Relaxed structures from a DFT study of Os on W's site at the coherent twin boundary on (112) in W (Im-3m)

They can include metastable forms and reference structures, such as a clean host or a free molecule. Learned potentials proposed many of the starting structures, and made any amorphous part.

A guest at one site (OsW167), relaxed in r2SCAN with the slip held:
168
Lattice="0 -8.9631 0 8.2331 4.4815 0 0 0 36.4246" pbc="T T T"
W 0.915 -6.722 1.215
W 3.658 -6.722 1.217
W 0.915 -2.241 1.216
W 3.659 -2.241 1.215
W 6.405 -2.241 1.217
W 6.404 2.241 1.216
W 0.004 -4.481 2.512
W 2.748 -4.482 2.512
W 5.49 -4.482 2.512
W 0.004 0 2.512
W 2.748 0 2.512
W 5.49 0.001 2.512
W 1.834 -6.722 3.814
W 1.837 -2.241 3.808
W 4.582 -2.241 3.806
W 7.322 -2.241 3.802
W 4.581 2.241 3.812
W 7.325 2.241 3.808
W 0.925 -4.485 5.098
W 3.668 -4.482 5.098
W 6.419 -4.478 5.095
W 0.925 0.003 5.098
W 3.668 0 5.098
W 6.419 -0.003 5.095
W 0.01 -6.722 6.408
W 2.746 -6.722 6.397
W 0.006 -2.241 6.396
W 2.748 -2.241 6.387
W 5.496 -2.241 6.398
W 5.495 2.241 6.398
W 1.833 -4.492 7.664
W 4.578 -4.484 7.654
W 7.329 -4.481 7.663
W 1.833 0.011 7.664
W 4.578 0.002 7.654
W 7.329 -0.001 7.663
Os 0.879 -6.722 9.022
W 3.654 -6.722 9.022
W 0.914 -2.241 9.022
W 3.651 -2.241 9.022
W 6.378 -2.241 9.022
W 6.391 2.241 9.022
W 1.833 -4.492 10.38
W 4.578 -4.484 10.391
W 7.329 -4.481 10.382
W 1.833 0.011 10.38
W 4.578 0.002 10.391
W 7.329 -0.001 10.382
W 0.01 -6.722 11.637
W 2.746 -6.722 11.647
W 0.006 -2.241 11.649
W 5.496 -2.241 11.646
W 5.495 2.241 11.647
W 2.748 -2.241 11.658
W 0.925 -4.485 12.946
W 3.668 -4.482 12.947
W 6.419 -4.478 12.949
W 0.925 0.003 12.946
W 3.668 0 12.947
W 6.419 -0.003 12.949
W 1.834 -6.722 14.231
W 1.837 -2.241 14.237
W 4.582 -2.241 14.238
W 7.322 -2.241 14.242
W 4.581 2.241 14.233
W 7.325 2.241 14.236
W 0.004 -4.481 15.533
W 2.748 -4.482 15.533
W 5.49 -4.482 15.533
W 0.004 0 15.533
W 2.748 0 15.533
W 5.49 0.001 15.533
W 0.915 -6.722 16.83
W 3.658 -6.722 16.828
W 0.915 -2.241 16.829
W 3.659 -2.241 16.829
W 6.405 -2.241 16.828
W 6.404 2.241 16.828
W 1.828 -4.482 18.123
W 4.574 -4.481 18.123
W 7.317 -4.482 18.124
W 1.828 0 18.123
W 4.574 -0.001 18.123
W 7.317 0 18.124
W 2.743 -6.722 19.419
W 2.742 -2.241 19.419
W 5.486 -2.241 19.419
W 8.231 -2.241 19.418
W 5.486 2.241 19.418
W 8.231 2.241 19.419
W 0.91 -4.482 20.714
W 3.654 -4.482 20.715
W 6.399 -4.482 20.714
W 0.91 0 20.714
W 3.654 0 20.715
W 6.399 0 20.714
W 1.821 -6.722 22.011
W 1.822 -2.241 22.011
W 4.566 -2.241 22.011
W 7.311 -2.241 22.012
W 4.566 2.241 22.011
W 7.31 2.241 22.011
W 2.733 -4.481 23.299
W 5.477 -4.481 23.299
W 8.222 -4.482 23.299
W 2.733 0 23.299
W 5.477 0 23.299
W 8.222 0 23.299
W 0.915 -6.722 24.599
W 3.66 -6.722 24.599
W 0.915 -2.241 24.599
W 3.66 -2.241 24.599
W 6.404 -2.241 24.599
W 6.404 2.241 24.6
W 1.824 -4.481 25.864
W 4.569 -4.482 25.864
W 7.313 -4.482 25.864
W 1.824 0 25.864
W 4.569 0 25.864
W 7.313 0 25.864
W 0.015 -6.722 27.235
W 2.759 -6.722 27.235
W 0.015 -2.241 27.235
W 2.759 -2.241 27.235
W 5.504 -2.241 27.235
W 5.503 2.241 27.235
W 1.824 -4.481 28.606
W 4.569 -4.482 28.606
W 7.313 -4.482 28.606
W 1.824 0 28.606
W 4.569 0 28.606
W 7.313 0 28.606
W 0.915 -6.722 29.87
W 3.66 -6.722 29.87
W 0.915 -2.241 29.87
W 3.66 -2.241 29.87
W 6.404 -2.241 29.87
W 6.404 2.241 29.87
W 2.733 -4.481 31.17
W 5.477 -4.481 31.17
W 8.222 -4.482 31.17
W 2.733 0 31.17
W 5.477 0 31.17
W 8.222 0 31.17
W 1.821 -6.722 32.458
W 1.822 -2.241 32.458
W 4.566 -2.241 32.458
W 7.311 -2.241 32.458
W 4.566 2.241 32.458
W 7.31 2.241 32.458
W 0.91 -4.482 33.755
W 3.654 -4.482 33.755
W 6.399 -4.482 33.755
W 0.91 0 33.755
W 3.654 0 33.755
W 6.399 0 33.755
W 2.743 -6.722 35.05
W 2.742 -2.241 35.05
W 5.486 -2.241 35.05
W 8.231 -2.241 35.051
W 5.486 2.241 35.051
W 8.231 2.241 35.05
W 1.828 -4.482 36.346
W 4.574 -4.481 36.346
W 7.317 -4.482 36.346
W 1.828 0 36.346
W 4.574 -0.001 36.346
W 7.317 0 36.346

A guest at one site (OsW167), relaxed in r2SCAN with the slip held:
168
Lattice="0 -8.9631 0 8.2331 4.4815 0 0 0 36.4246" pbc="T T T"
W 0.914 -6.722 1.216
W 3.658 -6.723 1.217
W 0.914 -2.241 1.216
W 3.658 -2.241 1.217
W 6.402 -2.241 1.217
W 6.402 2.241 1.217
W 0.003 -4.482 2.512
W 2.749 -4.482 2.511
W 5.494 -4.482 2.511
W 0.001 0 2.508
W 2.748 0 2.514
W 5.491 0 2.517
W 1.838 -6.725 3.811
W 1.838 -2.238 3.811
W 4.584 -2.24 3.812
W 7.329 -2.24 3.81
W 4.584 2.24 3.812
W 7.329 2.24 3.81
W 0.933 -4.482 5.097
W 3.68 -4.482 5.085
W 6.424 -4.482 5.101
W 0.928 0 5.084
W 3.669 0 5.099
W 6.425 0 5.103
W 0.017 -6.739 6.401
W 2.755 -6.717 6.395
W 0.017 -2.224 6.401
W 2.755 -2.246 6.395
W 5.497 -2.239 6.396
W 5.497 2.239 6.396
W 1.841 -4.482 7.645
Os 1.876 0 7.601
W 4.584 -4.482 7.664
W 7.335 -4.482 7.669
W 4.592 0 7.661
W 7.341 0 7.665
W 0.89 -6.728 9.029
W 3.641 -6.746 9.006
W 0.89 -2.235 9.029
W 3.641 -2.217 9.006
W 6.392 -2.244 9.025
W 6.392 2.244 9.025
W 1.819 0 10.323
W 1.836 -4.482 10.378
W 4.565 -4.482 10.388
W 7.313 -4.482 10.404
W 4.591 0 10.395
W 7.318 0 10.393
W 0.002 -6.724 11.645
W 2.74 -6.732 11.646
W 0.002 -2.239 11.645
W 2.74 -2.231 11.646
W 5.482 -2.241 11.655
W 5.482 2.241 11.655
W 0.925 -4.482 12.948
W 0.921 0 12.95
W 3.657 0 12.942
W 3.663 -4.482 12.951
W 6.408 -4.482 12.954
W 6.413 0 12.953
W 1.833 -6.723 14.235
W 1.833 -2.24 14.235
W 4.578 -2.241 14.237
W 7.322 -2.238 14.239
W 4.578 2.241 14.237
W 7.322 2.238 14.239
W 0.002 -4.482 15.534
W 2.746 -4.482 15.533
W 5.49 -4.482 15.534
W 0.002 0 15.531
W 2.747 0 15.533
W 5.488 0 15.533
W 0.916 -6.723 16.829
W 3.659 -6.722 16.83
W 0.916 -2.241 16.829
W 3.659 -2.241 16.83
W 6.404 -2.241 16.829
W 6.404 2.241 16.829
W 1.83 -4.482 18.125
W 4.574 -4.482 18.124
W 7.319 -4.482 18.124
W 1.829 0 18.123
W 4.575 0 18.124
W 7.319 0 18.124
W 0 -6.722 19.42
W 2.744 -6.723 19.419
W 0 -2.241 19.42
W 2.744 -2.241 19.419
W 5.488 -2.24 19.42
W 5.488 2.24 19.42
W 0.913 -4.482 20.715
W 3.657 -4.482 20.716
W 6.402 -4.482 20.715
W 0.913 0 20.716
W 3.657 0 20.715
W 6.402 0 20.716
W 1.826 -6.722 22.012
W 1.826 -2.241 22.012
W 4.57 -2.241 22.012
W 7.315 -2.241 22.012
W 4.57 2.241 22.012
W 7.315 2.241 22.012
W 2.737 -4.482 23.3
W 5.482 -4.482 23.299
W 8.226 -4.482 23.299
W 2.738 0 23.3
W 5.482 0 23.299
W 8.226 0 23.3
W 0.92 -6.722 24.6
W 3.664 -6.722 24.6
W 0.92 -2.241 24.6
W 3.664 -2.241 24.6
W 6.409 -2.241 24.6
W 6.409 2.241 24.6
W 1.83 -4.482 25.865
W 4.574 -4.482 25.865
W 7.318 -4.482 25.864
W 1.829 0 25.865
W 4.575 0 25.865
W 7.319 0 25.864
W 0.018 -6.723 27.235
W 2.762 -6.722 27.236
W 0.018 -2.24 27.235
W 2.762 -2.241 27.236
W 5.507 -2.241 27.235
W 5.507 2.241 27.235
W 1.821 -4.482 28.607
W 4.565 -4.482 28.607
W 7.309 -4.482 28.606
W 1.821 0 28.606
W 4.564 0 28.607
W 7.309 0 28.606
W 0.911 -6.722 29.871
W 3.656 -6.722 29.871
W 0.911 -2.241 29.871
W 3.656 -2.241 29.871
W 6.4 -2.24 29.87
W 6.4 2.24 29.87
W 2.728 -4.482 31.171
W 5.473 -4.482 31.171
W 8.217 -4.482 31.17
W 2.728 0 31.171
W 5.473 0 31.171
W 8.217 0 31.171
W 1.817 -6.722 32.459
W 1.817 -2.241 32.459
W 4.561 -2.241 32.458
W 7.306 -2.241 32.459
W 4.561 2.241 32.458
W 7.306 2.241 32.459
W 0.905 -4.482 33.756
W 3.65 -4.482 33.755
W 6.394 -4.482 33.755
W 0.906 0 33.756
W 3.65 0 33.755
W 6.394 0 33.755
W 2.738 -6.722 35.051
W 2.738 -2.241 35.051
W 5.482 -2.241 35.052
W 8.226 -2.241 35.05
W 5.482 2.241 35.052
W 8.226 2.241 35.05
W 1.825 -4.482 36.345
W 4.569 -4.482 36.345
W 7.314 -4.482 36.346
W 1.825 0 36.345
W 4.57 0 36.347
W 7.314 0 36.347

A guest at one site (OsW167), relaxed in r2SCAN with the slip held:
168
Lattice="0 -8.9631 0 8.2331 4.4815 0 0 0 36.4246" pbc="T T T"
W 0.915 -6.722 1.218
W 3.656 -6.722 1.222
W 0.915 -2.241 1.215
W 3.661 -2.241 1.213
W 6.403 -2.241 1.214
W 6.404 2.241 1.216
W 0.004 -4.485 2.513
W 2.749 -4.483 2.513
W 5.493 -4.481 2.51
W 0.004 0.003 2.513
W 2.749 0.001 2.513
W 5.493 0 2.51
W 1.827 -6.722 3.821
W 1.842 -2.241 3.802
W 4.588 -2.241 3.809
W 7.326 -2.241 3.801
W 4.59 2.241 3.813
W 7.329 2.241 3.808
W 0.932 -4.474 5.09
W 3.674 -4.486 5.093
W 6.43 -4.467 5.097
W 0.932 -0.008 5.09
W 3.674 0.004 5.093
W 6.43 -0.014 5.097
Os 0.018 -6.722 6.402
W 2.755 -6.722 6.389
W 0.001 -2.241 6.389
W 2.742 -2.241 6.392
W 5.487 -2.241 6.388
W 5.502 2.241 6.396
W 1.824 -4.493 7.641
W 4.586 -4.479 7.65
W 1.824 0.012 7.641
W 4.586 -0.002 7.65
W 7.327 -4.48 7.656
W 7.327 -0.001 7.656
W 0.908 -6.722 9.031
W 3.644 -6.722 9.016
W 0.898 -2.241 9.013
W 3.64 -2.241 9.013
W 6.396 -2.241 9.008
W 6.386 2.241 9.026
W 1.833 -4.488 10.378
W 4.577 -4.48 10.386
W 7.316 -4.484 10.381
W 1.833 0.007 10.378
W 4.577 -0.001 10.386
W 7.316 0.002 10.381
W 0.001 -2.241 11.65
W 5.488 -2.241 11.65
W 8.232 -2.241 11.643
W 2.745 -6.722 11.655
W 2.743 -2.241 11.65
W 5.486 2.241 11.655
W 0.923 -4.481 12.95
W 3.667 -4.48 12.949
W 0.923 0 12.95
W 3.667 -0.001 12.949
W 6.413 -4.481 12.95
W 6.413 -0.001 12.95
W 1.835 -6.722 14.237
W 1.836 -2.241 14.237
W 4.58 -2.241 14.238
W 7.324 -2.241 14.239
W 4.581 2.241 14.24
W 7.325 2.241 14.238
W 0.004 -4.482 15.534
W 2.747 -4.481 15.534
W 5.492 -4.482 15.533
W 0.004 0 15.534
W 2.747 0 15.534
W 5.492 0 15.533
W 0.917 -6.722 16.83
W 3.66 -6.722 16.83
W 0.916 -2.241 16.83
W 3.661 -2.241 16.829
W 6.405 -2.241 16.829
W 6.406 2.241 16.83
W 1.83 -4.482 18.125
W 4.574 -4.482 18.125
W 7.318 -4.481 18.125
W 1.83 0 18.125
W 4.574 0 18.125
W 7.318 0 18.125
W 2.744 -6.722 19.42
W -0.001 -2.241 19.421
W 2.744 -2.241 19.42
W 5.488 -2.241 19.421
W 8.232 -2.241 19.42
W 5.488 2.241 19.421
W 0.912 -4.481 20.716
W 3.656 -4.482 20.716
W 6.401 -4.481 20.716
W 0.912 0 20.716
W 3.656 0 20.716
W 6.401 0 20.716
W 1.824 -6.722 22.013
W 1.824 -2.241 22.013
W 4.568 -2.241 22.012
W 7.313 -2.241 22.013
W 4.568 2.241 22.012
W 7.313 2.241 22.013
W 2.735 -4.481 23.3
W 5.48 -4.481 23.3
W 8.224 -4.482 23.3
W 2.735 0 23.3
W 5.48 0 23.3
W 8.224 0 23.3
W 0.917 -6.722 24.601
W 3.661 -6.722 24.601
W 0.917 -2.241 24.601
W 3.661 -2.241 24.601
W 6.406 -2.241 24.601
W 6.406 2.241 24.601
W 1.826 -4.481 25.865
W 4.57 -4.482 25.865
W 7.314 -4.481 25.865
W 1.826 0 25.865
W 4.57 0 25.865
W 7.314 0 25.865
W 0.014 -6.722 27.236
W 2.758 -6.722 27.236
W 0.014 -2.241 27.236
W 2.758 -2.241 27.236
W 5.503 -2.241 27.236
W 5.503 2.241 27.236
W 1.821 -4.481 28.607
W 4.566 -4.482 28.606
W 7.31 -4.482 28.607
W 1.821 0 28.607
W 4.566 0 28.606
W 7.31 0 28.607
W 0.913 -6.722 29.871
W 3.657 -6.722 29.871
W 0.913 -2.241 29.871
W 3.657 -2.241 29.871
W 6.402 -2.241 29.871
W 6.401 2.241 29.871
W 2.73 -4.482 31.171
W 5.475 -4.482 31.172
W 8.219 -4.481 31.171
W 2.73 0 31.171
W 5.475 0 31.172
W 8.219 0 31.171
W 1.82 -6.722 32.459
W 1.82 -2.241 32.459
W 4.564 -2.241 32.459
W 7.309 -2.241 32.46
W 4.564 2.241 32.459
W 7.308 2.241 32.459
W 0.909 -4.481 33.756
W 3.653 -4.481 33.756
W 6.397 -4.482 33.755
W 0.909 0 33.756
W 3.653 0 33.756
W 6.397 0 33.755
W 8.229 2.241 35.05
W 2.741 -6.722 35.052
W 2.74 -2.241 35.051
W 5.486 -2.241 35.051
W 8.229 -2.241 35.051
W 5.485 2.241 35.052
W 1.828 -4.482 36.346
W 4.572 -4.481 36.346
W 7.317 -4.482 36.345
W 1.828 0 36.346
W 4.572 -0.001 36.346
W 7.317 0.001 36.345

A guest at one site (OsW167), relaxed in r2SCAN with the slip held:
168
Lattice="0 -8.9631 0 8.2331 4.4815 0 0 0 36.4246" pbc="T T T"
Os 0.916 -6.722 1.211
W 3.668 -6.722 1.211
W 0.916 -2.241 1.211
W 3.657 -2.241 1.209
W 6.398 -2.241 1.211
W 6.41 2.241 1.212
W 0.002 -4.477 2.508
W 2.737 -4.495 2.496
W 5.495 -4.48 2.502
W 0.002 -0.005 2.508
W 2.737 0.013 2.496
W 5.495 -0.002 2.502
W 1.838 -6.722 3.806
W 1.834 -2.241 3.797
W 4.574 -2.241 3.791
W 7.335 -2.241 3.784
W 4.575 2.241 3.797
W 7.323 2.241 3.803
W 0.925 -4.484 5.081
W 3.669 -4.481 5.083
W 6.414 -4.481 5.082
W 0.925 0.002 5.081
W 3.669 0 5.083
W 6.414 -0.001 5.082
W 2.744 -6.722 6.387
W 0 -2.241 6.385
W 2.744 -2.241 6.383
W 5.492 -2.241 6.377
W 8.232 -2.241 6.382
W 5.487 2.241 6.385
W 1.835 -4.481 7.648
W 4.579 -4.481 7.647
W 7.324 -4.481 7.647
W 1.835 0 7.648
W 4.579 0 7.647
W 7.324 0 7.647
W 0.901 -6.722 9.018
W 3.645 -6.722 9.015
W 0.902 -2.241 9.02
W 3.647 -2.241 9.016
W 6.391 -2.241 9.016
W 6.392 2.241 9.017
W 1.836 -4.481 10.387
W 4.58 -4.481 10.386
W 7.324 -4.481 10.388
W 1.836 0 10.387
W 4.58 0 10.386
W 7.324 0 10.388
W 0 -6.722 11.653
W 2.744 -6.722 11.652
W -0.001 -2.241 11.653
W 2.744 -2.241 11.653
W 5.488 -2.241 11.652
W 5.488 2.241 11.652
W 0.925 -4.482 12.953
W 3.67 -4.482 12.953
W 6.414 -4.482 12.952
W 0.925 0 12.953
W 3.67 0 12.953
W 6.414 0 12.952
W 1.836 -6.722 14.24
W 1.836 -2.241 14.24
W 4.581 -2.241 14.24
W 7.325 -2.241 14.24
W 4.581 2.241 14.24
W 7.325 2.241 14.24
W 0.003 -4.482 15.537
W 2.748 -4.482 15.537
W 5.492 -4.481 15.537
W 0.003 0 15.537
W 2.748 0 15.537
W 5.492 0 15.537
W 0.916 -6.722 16.832
W 3.66 -6.722 16.832
W 0.916 -2.241 16.832
W 3.66 -2.241 16.832
W 6.405 -2.241 16.832
W 6.405 2.241 16.832
W 1.829 -4.482 18.128
W 4.574 -4.482 18.128
W 7.318 -4.482 18.128
W 1.829 0 18.128
W 4.574 0 18.128
W 7.318 0 18.128
W 2.743 -6.722 19.423
W 2.743 -2.241 19.423
W 5.487 -2.241 19.423
W 8.231 -2.241 19.423
W 5.487 2.241 19.423
W 8.232 2.241 19.423
W 0.911 -4.482 20.719
W 3.655 -4.482 20.719
W 6.4 -4.482 20.719
W 0.911 0 20.719
W 3.655 0 20.719
W 6.4 0 20.719
W 1.823 -6.722 22.015
W 1.823 -2.241 22.015
W 4.567 -2.241 22.015
W 7.311 -2.241 22.015
W 4.567 2.241 22.015
W 7.311 2.241 22.015
W 2.734 -4.482 23.303
W 5.478 -4.482 23.303
W 8.223 -4.482 23.303
W 2.734 0 23.303
W 5.478 0 23.303
W 8.223 0 23.303
W 0.915 -6.722 24.603
W 3.66 -6.722 24.603
W 0.915 -2.241 24.603
W 3.66 -2.241 24.603
W 6.405 -2.241 24.603
W 6.404 2.241 24.603
W 1.824 -4.482 25.868
W 4.569 -4.482 25.868
W 7.313 -4.481 25.868
W 1.824 0 25.868
W 4.569 0 25.868
W 7.313 0 25.868
W 0.013 -6.722 27.239
W 2.758 -6.722 27.238
W 0.013 -2.241 27.238
W 2.757 -2.241 27.238
W 5.501 -2.241 27.239
W 5.501 2.241 27.238
W 1.823 -4.481 28.609
W 4.567 -4.481 28.61
W 7.311 -4.482 28.608
W 1.823 0 28.609
W 4.567 0 28.61
W 7.311 0.001 28.608
W 0.915 -6.722 29.873
W 3.659 -6.722 29.874
W 0.914 -2.241 29.872
W 3.658 -2.241 29.873
W 6.404 -2.241 29.874
W 6.403 2.241 29.875
W 2.733 -4.482 31.174
W 5.477 -4.481 31.173
W 8.223 -4.482 31.173
W 2.733 0 31.174
W 5.477 -0.001 31.173
W 8.223 0 31.173
W 1.823 -6.722 32.463
W 1.823 -2.241 32.459
W 4.568 -2.241 32.459
W 7.311 -2.241 32.458
W 4.563 2.241 32.466
W 7.312 2.241 32.461
W 0.912 -4.484 33.759
W 3.656 -4.483 33.758
W 6.402 -4.481 33.757
W 0.912 0.003 33.759
W 3.656 0.001 33.758
W 6.402 0 33.757
W 2.745 -2.241 35.045
W 8.231 -2.241 35.044
W 2.734 -6.722 35.065
W 0.002 -2.241 35.052
W 5.493 -2.241 35.052
W 5.495 2.241 35.057
W 1.833 -4.476 36.34
W 4.572 -4.484 36.344
W 1.833 -0.006 36.34
W 4.572 0.002 36.344
W 7.331 -4.468 36.35
W 7.331 -0.013 36.35

A guest at one site (OsW167), relaxed in r2SCAN with the slip held:
168
Lattice="0 -8.9631 0 8.2331 4.4815 0 0 0 36.4246" pbc="T T T"
W 0.913 -6.717 1.211
W 3.648 -6.735 1.201
W 0.913 -2.247 1.211
W 3.648 -2.228 1.201
W 6.407 -2.243 1.207
W 6.407 2.243 1.207
W 0.001 -4.482 2.507
W 2.745 -4.482 2.501
W 5.485 -4.482 2.495
W 0.013 0 2.487
W 2.748 0 2.509
W 5.487 0 2.5
W 1.836 -6.725 3.794
W 1.836 -2.238 3.794
W 4.579 -2.24 3.797
W 7.324 -2.242 3.795
W 4.579 2.24 3.797
W 7.324 2.242 3.795
W 0.926 -4.482 5.085
W 3.67 -4.482 5.083
W 6.417 -4.482 5.078
W 0.925 0 5.082
W 3.67 0 5.087
W 6.413 0 5.085
W -0.001 -6.722 6.383
W 2.743 -6.722 6.384
W -0.001 -2.241 6.383
W 2.743 -2.241 6.384
W 5.489 -2.24 6.384
W 5.489 2.24 6.384
W 1.837 -4.482 7.649
W 4.58 -4.482 7.646
W 7.324 -4.482 7.647
W 1.834 0 7.648
W 4.58 0 7.648
W 7.327 0 7.647
W 0.902 -6.722 9.018
W 3.647 -6.722 9.019
W 0.902 -2.241 9.018
W 3.647 -2.241 9.019
W 6.39 -2.241 9.017
W 6.39 2.241 9.017
W 1.835 -4.482 10.389
W 4.581 -4.482 10.388
W 7.325 -4.482 10.388
W 1.836 0 10.388
W 4.58 0 10.388
W 7.324 0 10.388
W 0 -6.722 11.653
W 2.744 -6.722 11.653
W 0 -2.241 11.653
W 2.744 -2.241 11.653
W 5.489 -2.241 11.653
W 5.489 2.241 11.653
W 0.926 -4.482 12.954
W 3.67 -4.482 12.953
W 6.414 -4.482 12.954
W 0.926 0 12.953
W 3.67 0 12.953
W 6.414 0 12.954
W 1.837 -6.722 14.241
W 1.837 -2.241 14.241
W 4.581 -2.241 14.241
W 7.325 -2.241 14.241
W 4.581 2.241 14.241
W 7.325 2.241 14.241
W 0.004 -4.482 15.537
W 2.748 -4.482 15.537
W 5.493 -4.482 15.537
W 0.004 0 15.537
W 2.748 0 15.537
W 5.493 0 15.537
W 0.916 -6.722 16.833
W 3.661 -6.722 16.833
W 0.916 -2.241 16.833
W 3.661 -2.241 16.833
W 6.405 -2.241 16.833
W 6.405 2.241 16.833
W 1.83 -4.482 18.128
W 4.574 -4.482 18.128
W 7.318 -4.482 18.128
W 1.83 0 18.128
W 4.574 0 18.128
W 7.318 0 18.129
W 2.743 -6.722 19.424
W 2.743 -2.241 19.424
W 5.487 -2.241 19.424
W 8.232 -2.241 19.424
W 5.487 2.241 19.424
W 8.232 2.241 19.424
W 0.911 -4.482 20.72
W 3.655 -4.482 20.719
W 6.4 -4.482 20.72
W 0.911 0 20.72
W 3.655 0 20.72
W 6.4 0 20.72
W 1.823 -6.722 22.016
W 1.823 -2.241 22.016
W 4.567 -2.241 22.016
W 7.311 -2.241 22.016
W 4.567 2.241 22.016
W 7.311 2.241 22.016
W 2.734 -4.482 23.303
W 5.478 -4.482 23.303
W 8.222 -4.482 23.304
W 2.734 0 23.304
W 5.478 0 23.303
W 8.222 0 23.304
W 0.915 -6.722 24.604
W 3.659 -6.722 24.604
W 0.915 -2.241 24.604
W 3.659 -2.241 24.604
W 6.404 -2.24 24.604
W 6.404 2.24 24.604
W 1.824 -4.482 25.868
W 4.568 -4.482 25.869
W 7.312 -4.482 25.869
W 1.823 0 25.869
W 4.567 0 25.869
W 7.312 0 25.869
W 0.012 -6.722 27.238
W 2.757 -6.722 27.239
W 0.012 -2.241 27.238
W 2.757 -2.241 27.239
W 5.502 -2.241 27.24
W 5.502 2.241 27.24
W 1.823 -4.482 28.608
W 4.566 -4.482 28.61
W 7.312 -4.482 28.609
W 1.825 0 28.609
W 4.568 0 28.61
W 7.313 0 28.611
W 0.916 -6.722 29.873
W 3.66 -6.722 29.874
W 0.916 -2.241 29.873
W 3.66 -2.241 29.874
W 6.403 -2.241 29.873
W 6.403 2.241 29.873
W 2.734 -4.482 31.172
W 5.479 -4.482 31.172
W 8.222 -4.482 31.17
W 2.734 0 31.175
W 5.475 0 31.179
W 8.222 0 31.174
W 1.823 -6.725 32.463
W 1.823 -2.238 32.463
W 4.568 -2.24 32.462
W 7.313 -2.241 32.46
W 4.568 2.24 32.462
W 7.313 2.241 32.46
W 0.911 0 33.748
W 0.914 -4.482 33.756
W 3.658 -4.482 33.75
W 6.405 -4.482 33.757
W 3.646 0 33.77
W 6.407 0 33.762
W 2.746 -6.717 35.046
W 2.746 -2.247 35.046
W 5.485 -2.239 35.05
W 5.485 2.239 35.05
W 0.011 -6.735 35.056
W 0.011 -2.228 35.056
W 1.83 -4.482 36.341
W 4.57 -4.482 36.339
W 7.311 -4.482 36.341
Os 1.83 0 36.341
W 4.582 0 36.341
W 7.323 0 36.342
